Relaxed crystal structures

Cd2ZnSe2S (Cm), relaxed in r2SCAN:
{"group": "Cm", "cell": {"a": 13.813, "b": 4.148, "c": 5.912, "beta": 115.64}, "sites": [["Zn", "2a", 0, 0, 0], ["Cd", "2a", 0.3252, 0, 0.3255], ["Cd", "2a", 0.6569, 0, 0.6364], ["S", "2a", 0.1525, 0, 0.3816], ["Se", "2a", 0.4959, 0, 0.766], ["Se", "2a", 0.835, 0, 0.0614]]}

Cd2ZnTe2Se (Cm), relaxed in r2SCAN:
{"group": "Cm", "cell": {"a": 14.7, "b": 4.423, "c": 6.279, "beta": 115.67}, "sites": [["Zn", "2a", 0, 0, 0], ["Cd", "2a", 0.3194, 0, 0.3199], ["Cd", "2a", 0.6546, 0, 0.6239], ["Se", "2a", 0.1508, 0, 0.3796], ["Te", "2a", 0.494, 0, 0.7576], ["Te", "2a", 0.8312, 0, 0.0565]]}

Cd3ZnSe4 (I-42m), relaxed in r2SCAN:
{"group": "I-42m", "cell": {"a": 6.016, "c": 11.994}, "sites": [["Zn", "2a", 0, 0, 0], ["Cd", "2b", 0, 0, 0.5], ["Cd", "4d", 0, 0.5, 0.25], ["Se", "8i", 0.2362, 0.2362, 0.119]]}

Cd2ZnSe2S (Imm2), relaxed in r2SCAN:
{"group": "Imm2", "cell": {"a": 4.119, "b": 12.547, "c": 5.895}, "sites": [["Cd", "4d", 0, 0.3415, 0.983], ["Zn", "2a", 0, 0, 0.0064], ["S", "2b", 0, 0.5, 0.7139], ["Se", "4d", 0, 0.1578, 0.7615]]}
